Relaxed structures from a DFT study of these cases:
- W in place of one Ti atom 1.3 Å below the Al-terminated γ-TiAl(110) surface; indices of the four-atom cell
- W in place of one Ti atom 4.2 Å below the Al-terminated γ-TiAl(110) surface; indices of the four-atom cell

They can include metastable forms, forms that only their symmetry keeps from distorting, and reference structures, such as a clean host or a free molecule. Many lattices were held, and may come from another functional. Learned potentials proposed many of the starting structures, and made any amorphous part.

A slab (30 Al, 23 Ti and 1 W atoms), relaxed in rev-vdW-DF2 with the first 18 atoms held:
54
Lattice="8.5959 0 0 -2.7507 7.9604 0 0 0 24.7" pbc="T T F"
Al 4.298 0 5.5
Al -0.459 1.327 5.5
Al 3.381 2.654 5.5
Al -1.375 3.98 5.5
Al 2.464 5.307 5.5
Al -2.292 6.634 5.5
Ti 1.92 0.663 6.904
Ti 5.759 1.99 6.904
Ti 1.003 3.317 6.904
Ti 4.842 4.644 6.904
Ti 0.086 5.97 6.904
Ti 3.925 7.297 6.904
Al 4.298 0 8.307
Al -0.459 1.327 8.307
Al 3.381 2.654 8.307
Al -1.375 3.98 8.307
Al 2.464 5.307 8.307
Al -2.292 6.634 8.307
Ti 1.92 0.664 9.73
Ti 5.758 1.989 9.729
Ti 1.003 3.317 9.734
Ti 4.844 4.644 9.729
Ti 0.086 5.969 9.73
Ti 3.926 7.297 9.734
Al 8.132 1.328 11.12
Al 3.382 2.66 11.115
Al 7.22 3.973 11.115
Al 2.47 5.305 11.119
Al 6.302 6.635 11.116
Al 1.549 7.959 11.116
Ti 1.921 0.667 12.491
Ti 5.748 1.986 12.512
Ti 1.003 3.317 12.529
Ti 4.854 4.646 12.511
Ti 0.085 5.966 12.491
Ti 3.925 7.297 12.52
Al 8.123 1.333 13.924
Al 3.382 2.671 13.922
Al 7.219 3.962 13.921
Al 2.479 5.3 13.923
Al -2.291 6.64 13.92
Al 1.545 7.953 13.921
Ti 1.914 0.691 15.291
W 1.003 3.317 15.254
Ti 0.09 5.942 15.291
Ti 5.72 1.981 15.372
Ti 4.88 4.651 15.371
Ti 3.925 7.297 15.385
Al -0.426 1.375 16.616
Al 3.316 2.676 16.617
Al -1.311 3.958 16.616
Al 2.43 5.258 16.616
Al -2.233 6.66 16.643
Al 1.486 7.933 16.644

A slab (30 Al, 23 Ti and 1 W atoms), relaxed in rev-vdW-DF2 with the first 18 atoms held:
54
Lattice="8.5959 0 0 -2.7507 7.9604 0 0 0 24.7" pbc="T T F"
Al 4.298 0 5.5
Al -0.459 1.327 5.5
Al 3.381 2.654 5.5
Al -1.375 3.98 5.5
Al 2.464 5.307 5.5
Al -2.292 6.634 5.5
Ti 1.92 0.663 6.904
Ti 5.759 1.99 6.904
Ti 1.003 3.317 6.904
Ti 4.842 4.644 6.904
Ti 0.086 5.97 6.904
Ti 3.925 7.297 6.904
Al 4.298 0 8.307
Al -0.459 1.327 8.307
Al 3.381 2.654 8.307
Al -1.375 3.98 8.307
Al 2.464 5.307 8.307
Al -2.292 6.634 8.307
Ti 1.913 0.662 9.729
Ti 1.01 3.319 9.729
Ti 4.842 4.638 9.72
Ti 0.086 5.971 9.727
Ti 3.925 7.303 9.72
Ti 5.759 1.99 9.762
Al 4.291 0.014 11.117
Al -0.466 1.347 11.116
Al 3.388 2.635 11.116
Al -1.369 3.969 11.116
Al 2.474 5.317 11.107
Al 6.293 6.625 11.106
Ti 1.88 0.657 12.486
W 5.759 1.992 12.493
Ti 1.04 3.328 12.486
Ti 4.845 4.607 12.48
Ti 0.085 5.973 12.482
Ti 3.921 7.339 12.48
Al 4.292 0.016 13.879
Al 8.126 1.347 13.883
Al 3.389 2.64 13.883
Al -1.372 3.971 13.879
Al 2.472 5.318 13.888
Al 6.293 6.629 13.888
Ti 1.914 0.667 15.304
Ti 5.758 1.995 15.27
Ti 1.005 3.323 15.304
Ti 4.84 4.652 15.302
Ti 0.084 5.975 15.3
Ti 3.924 7.298 15.302
Al 4.296 0.009 16.61
Al 8.127 1.335 16.615
Al 3.387 2.655 16.614
Al 7.217 3.982 16.61
Al 2.467 5.315 16.621
Al 6.295 6.636 16.622
